Relaxed structures: K2Li2TiTe4

In K2Li2TiTe4, every Te atom was replaced by S or Se. Each began in the structure of K2Li2TiTe4, and the atoms and the lattice relaxed within its symmetry.

K2Li2TiTe4 (C222), relaxed in LDA (Quantum ESPRESSO):
{"group": "C222", "cell": {"a": 6.264, "b": 13.576, "c": 6.246}, "sites": [["K", "4k", 0.25, 0.25, 0.2532], ["Li", "2a", 0, 0, 0], ["Li", "2c", 0, 0.5, 0.5], ["Te", "8l", 0.2384, 0.39, 0.7622], ["Ti", "2b", 0, 0.5, 0]]}

K2Li2TiTe4 (C222), relaxed in SCAN+rVV10 (VASP):
{"group": "C222", "cell": {"a": 6.44, "b": 14.121, "c": 6.417}, "sites": [["K", "4k", 0.25, 0.25, 0.2534], ["Li", "2a", 0, 0, 0], ["Li", "2c", 0, 0.5, 0.5], ["Te", "8l", 0.2337, 0.3926, 0.7662], ["Ti", "2b", 0, 0.5, 0]]}

K2Li2TiTe4 (C222), relaxed in r2SCAN+D3(BJ)+SOC (our DFT code):
{"group": "C222", "cell": {"a": 6.406, "b": 14.065, "c": 6.382}, "sites": [["K", "4k", 0.25, 0.25, 0.2535], ["Li", "2a", 0, 0, 0], ["Li", "2c", 0, 0.5, 0.5], ["Te", "8l", 0.2349, 0.3924, 0.765], ["Ti", "2b", 0, 0.5, 0]]}

K2Li2TiTe4 (C222), relaxed in HSE06 (VASP):
{"group": "C222", "cell": {"a": 6.518, "b": 14.246, "c": 6.502}, "sites": [["K", "4k", 0.25, 0.25, 0.2465], ["Li", "2a", 0, 0, 0], ["Li", "2c", 0, 0.5, 0.5], ["Te", "8l", 0.2298, 0.3946, 0.7696], ["Ti", "2b", 0, 0.5, 0]]}

K2Li2TiS4 (C222), relaxed in PBEsol (our DFT code):
{"group": "C222", "cell": {"a": 5.809, "b": 12.576, "c": 5.776}, "sites": [["K", "4k", 0.25, 0.25, 0.2589], ["Li", "2a", 0, 0, 0], ["Li", "2c", 0, 0.5, 0.5], ["S", "8l", 0.2249, 0.3979, 0.7744], ["Ti", "2b", 0, 0.5, 0]]}

K2Li2TiS4 (C222), relaxed in SCAN+rVV10 (VASP):
{"group": "C222", "cell": {"a": 5.808, "b": 12.607, "c": 5.767}, "sites": [["K", "4k", 0.25, 0.25, 0.2628], ["Li", "2a", 0, 0, 0], ["Li", "2c", 0, 0.5, 0.5], ["S", "8l", 0.2262, 0.3983, 0.7737], ["Ti", "2b", 0, 0.5, 0]]}

K2Li2TiS4 (C222), relaxed in r2SCAN+D3(BJ)+SOC (our DFT code):
{"group": "C222", "cell": {"a": 5.784, "b": 12.589, "c": 5.751}, "sites": [["K", "4k", 0.25, 0.25, 0.2633], ["Li", "2a", 0, 0, 0], ["Li", "2c", 0, 0.5, 0.5], ["S", "8l", 0.2266, 0.3979, 0.7729], ["Ti", "2b", 0, 0.5, 0]]}

K2Li2TiS4 (C222), relaxed in HSE06 (VASP):
{"group": "C222", "cell": {"a": 5.87, "b": 12.83, "c": 5.842}, "sites": [["K", "4k", 0.25, 0.25, 0.2556], ["Li", "2a", 0, 0, 0], ["Li", "2c", 0, 0.5, 0.5], ["S", "8l", 0.2223, 0.4003, 0.7768], ["Ti", "2b", 0, 0.5, 0]]}

K2Li2TiS4 (C222), relaxed in LDA (SIESTA):
{"group": "C222", "cell": {"a": 5.725, "b": 12.181, "c": 5.689}, "sites": [["K", "4k", 0.25, 0.25, 0.2631], ["Li", "2a", 0, 0, 0], ["Li", "2c", 0, 0.5, 0.5], ["S", "8l", 0.2274, 0.3947, 0.7723], ["Ti", "2b", 0, 0.5, 0]]}

K2Li2TiSe4 (C222), relaxed in r2SCAN (our DFT code):
{"group": "C222", "cell": {"a": 6.09, "b": 13.274, "c": 6.059}, "sites": [["K", "4k", 0.25, 0.25, 0.2557], ["Li", "2a", 0, 0, 0], ["Li", "2c", 0, 0.5, 0.5], ["Se", "8l", 0.2268, 0.3966, 0.7726], ["Ti", "2b", 0, 0.5, 0]]}

K2Li2TiSe4 (C222), relaxed in LDA (Quantum ESPRESSO):
{"group": "C222", "cell": {"a": 5.892, "b": 12.69, "c": 5.864}, "sites": [["K", "4k", 0.25, 0.25, 0.2602], ["Li", "2a", 0, 0, 0], ["Li", "2c", 0, 0.5, 0.5], ["Se", "8l", 0.2323, 0.3931, 0.768], ["Ti", "2b", 0, 0.5, 0]]}

K2Li2TiSe4 (C222), relaxed in SCAN+rVV10 (VASP):
{"group": "C222", "cell": {"a": 6.03, "b": 13.101, "c": 5.998}, "sites": [["K", "4k", 0.25, 0.25, 0.2591], ["Li", "2a", 0, 0, 0], ["Li", "2c", 0, 0.5, 0.5], ["Se", "8l", 0.2293, 0.3956, 0.7705], ["Ti", "2b", 0, 0.5, 0]]}

K2Li2TiSe4 (C222), relaxed in r2SCAN+D3(BJ)+SOC (our DFT code):
{"group": "C222", "cell": {"a": 6.009, "b": 13.081, "c": 5.978}, "sites": [["K", "4k", 0.25, 0.25, 0.2594], ["Li", "2a", 0, 0, 0], ["Li", "2c", 0, 0.5, 0.5], ["Se", "8l", 0.2298, 0.3954, 0.77], ["Ti", "2b", 0, 0.5, 0]]}

K2Li2TiSe4 (C222), held on the lattice of K2Li2TiTe4, relaxed in r2SCAN (our DFT code):
{"group": "C222", "cell": {"a": 6.505, "b": 14.264, "c": 6.483}, "sites": [["K", "4k", 0.25, 0.25, 0.216], ["Li", "2a", 0, 0, 0], ["Li", "2c", 0, 0.5, 0.5], ["Se", "8l", 0.2141, 0.4035, 0.786], ["Ti", "2b", 0, 0.5, 0]]}

K2Li2TiSe4 (C222), held on the lattice of K2Li2TiTe4, relaxed in PBEsol (our DFT code):
{"group": "C222", "cell": {"a": 6.417, "b": 13.895, "c": 6.396}, "sites": [["K", "4k", 0.25, 0.25, 0.2205], ["Li", "2a", 0, 0, 0], ["Li", "2c", 0, 0.5, 0.5], ["Se", "8l", 0.2161, 0.4015, 0.7838], ["Ti", "2b", 0, 0.5, 0]]}

K2Li2TiSe4 (C222), held on the lattice of K2Li2TiTe4, relaxed in SCAN+rVV10 (VASP):
{"group": "C222", "cell": {"a": 6.44, "b": 14.12, "c": 6.417}, "sites": [["K", "4k", 0.25, 0.25, 0.2232], ["Li", "2a", 0, 0, 0], ["Li", "2c", 0, 0.5, 0.5], ["Se", "8l", 0.216, 0.4024, 0.784], ["Ti", "2b", 0, 0.5, 0]]}

K2Li2TiSe4 (C222), held on the lattice of K2Li2TiTe4, relaxed in r2SCAN+D3(BJ)+SOC (our DFT code):
{"group": "C222", "cell": {"a": 6.407, "b": 14.063, "c": 6.383}, "sites": [["K", "4k", 0.25, 0.25, 0.2278], ["Li", "2a", 0, 0, 0], ["Li", "2c", 0, 0.5, 0.5], ["Se", "8l", 0.2169, 0.402, 0.7828], ["Ti", "2b", 0, 0.5, 0]]}

K2Li2TiSe4 (C222), held on the lattice of K2Li2TiTe4, relaxed in HSE06 (VASP):
{"group": "C222", "cell": {"a": 6.517, "b": 14.249, "c": 6.498}, "sites": [["K", "4k", 0.25, 0.25, 0.2113], ["Li", "2a", 0, 0, 0], ["Li", "2c", 0, 0.5, 0.5], ["Se", "8l", 0.2131, 0.4044, 0.787], ["Ti", "2b", 0, 0.5, 0]]}

K2Li2TiSe4 (C222), held on the lattice of K2Li2TiTe4, relaxed in LDA (SIESTA):
{"group": "C222", "cell": {"a": 6.293, "b": 13.649, "c": 6.275}, "sites": [["K", "4k", 0.25, 0.25, 0.2276], ["Li", "2a", 0, 0, 0], ["Li", "2c", 0, 0.5, 0.5], ["Se", "8l", 0.2181, 0.3981, 0.7818], ["Ti", "2b", 0, 0.5, 0]]}
